Relaxed surfaces of RhPt (R-3m)

Miller indices refer to the conventional cell with roughly a = 2.7 Å, c = 13.4 Å. A slab's termination, or an adsorbate's site, needn't be the most stable one. Unless it was free, the lattice is the bulk crystal's, which may come from another functional.

A (01-12) slab (4 Pt and 4 Rh atoms), relaxed in RPBE:
8
Lattice="2.7801 0 0 0 4.7934 0 0 0 21.1458" pbc="T T F"
Pt 0 1.614 7.148
Rh 1.39 3.988 7.244
Pt 1.39 0.795 9.442
Rh 0 3.192 9.473
Rh 1.39 2.364 11.673
Pt 0 4.761 11.704
Rh 0 1.568 13.901
Pt 1.39 3.941 13.998

A (01-12) slab with H added as an adsorbate (1 H, 8 Pt and 8 Rh atoms), relaxed in RPBE with the first 8 atoms held:
17
Lattice="2.7801 4.7934 0 -2.7801 4.7934 0 0 0 21.1458" pbc="T T F"
Pt 0 1.614 5.898
Pt 0 6.408 5.898
Rh -1.39 3.988 5.994
Rh 1.39 3.988 5.994
Rh 0 3.192 8.223
Pt -1.39 5.589 8.192
Pt 1.39 5.589 8.192
Rh 0 7.986 8.223
Rh -1.39 7.168 10.415
Rh 1.39 7.161 10.419
Pt 0.004 4.767 10.459
Pt -0.004 9.561 10.459
Rh 0.023 1.57 12.684
Pt -1.39 3.929 12.744
Rh -0.023 6.363 12.684
Pt 1.39 3.902 12.806
H 1.39 5.503 13.614

A (01-12) slab with H added as an adsorbate (1 H, 8 Pt and 8 Rh atoms), relaxed in RPBE with the first 8 atoms held:
17
Lattice="2.7801 4.7934 0 -2.7801 4.7934 0 0 0 21.1458" pbc="T T F"
Pt 0 1.614 5.898
Pt 0 6.408 5.898
Rh -1.39 3.988 5.994
Rh 1.39 3.988 5.994
Rh 0 3.192 8.223
Pt -1.39 5.589 8.192
Pt 1.39 5.589 8.192
Rh 0 7.986 8.223
Rh -1.39 7.159 10.432
Rh 1.39 7.165 10.415
Pt 0.012 4.762 10.469
Pt -0.012 9.555 10.469
Rh 0.004 1.594 12.647
Rh -0.004 6.387 12.647
Pt -1.39 3.972 12.742
Pt 1.39 3.982 12.87
H 1.39 3.878 14.426

A (01-12) slab with H added as an adsorbate (1 H, 8 Pt and 8 Rh atoms), relaxed in RPBE with the first 8 atoms held:
17
Lattice="2.7801 4.7934 0 -2.7801 4.7934 0 0 0 21.1458" pbc="T T F"
Pt 0 1.614 5.898
Pt 0 6.408 5.898
Rh -1.39 3.988 5.994
Rh 1.39 3.988 5.994
Rh 0 3.192 8.223
Pt -1.39 5.589 8.192
Pt 1.39 5.589 8.192
Rh 0 7.986 8.223
Rh -1.391 7.161 10.419
Rh 1.391 7.161 10.419
Pt 0 4.763 10.456
Pt 0 9.55 10.468
Rh 0 6.384 12.646
Rh 0 1.573 12.674
Pt -1.418 3.981 12.8
Pt 1.418 3.981 12.8
H 0 3.285 13.704

A (01-12) slab with CO added as an adsorbate (1 C, 1 O, 8 Pt and 8 Rh atoms), relaxed in RPBE with the first 8 atoms held:
18
Lattice="2.7801 4.7934 0 -2.7801 4.7934 0 0 0 21.1458" pbc="T T F"
Pt 0 1.614 5.898
Pt 0 6.408 5.898
Rh -1.39 3.988 5.994
Rh 1.39 3.988 5.994
Rh 0 3.192 8.223
Pt -1.39 5.589 8.192
Pt 1.39 5.589 8.192
Rh 0 7.986 8.223
Pt 0 4.766 10.443
Rh -1.382 7.166 10.43
Rh 1.382 7.166 10.43
Pt 0 0.005 10.483
Pt -1.39 3.928 12.731
Pt 1.39 3.928 12.731
Rh 0 6.35 12.651
Rh 0 1.542 12.896
C 0 1.597 14.729
O 0 1.619 15.888

A (01-12) slab with CO added as an adsorbate (1 C, 1 O, 8 Pt and 8 Rh atoms), relaxed in RPBE with the first 8 atoms held:
18
Lattice="2.7801 4.7934 0 -2.7801 4.7934 0 0 0 21.1458" pbc="T T F"
Pt 0 1.614 5.898
Pt 0 6.408 5.898
Rh -1.39 3.988 5.994
Rh 1.39 3.988 5.994
Rh 0 3.192 8.223
Pt -1.39 5.589 8.192
Pt 1.39 5.589 8.192
Rh 0 7.986 8.223
Rh -1.39 7.186 10.413
Rh 1.39 7.169 10.425
Pt -2.769 4.78 10.462
Pt -0.011 4.78 10.462
Pt 1.39 3.956 12.683
Rh 0.008 1.57 12.758
Pt -1.391 3.977 12.837
Rh -0.01 6.363 12.758
C 1.389 7.095 14.139
O 1.389 7.041 15.328

A (01-12) slab with CO added as an adsorbate (1 C, 1 O, 8 Pt and 8 Rh atoms), relaxed in RPBE with the first 8 atoms held:
18
Lattice="2.7801 4.7934 0 -2.7801 4.7934 0 0 0 21.1458" pbc="T T F"
Pt 0 1.614 5.898
Pt 0 6.408 5.898
Rh -1.39 3.988 5.994
Rh 1.39 3.988 5.994
Rh 0 3.192 8.223
Pt -1.39 5.589 8.192
Pt 1.39 5.589 8.192
Rh 0 7.986 8.223
Rh -1.391 7.155 10.42
Rh 1.39 7.173 10.416
Pt -0.006 4.767 10.461
Pt 0.004 9.56 10.461
Pt 1.388 3.898 12.717
Rh -0.006 1.518 12.754
Pt -1.392 3.868 12.832
Rh 0.002 6.311 12.755
C -1.389 5.625 14.143
O -1.391 5.631 15.331
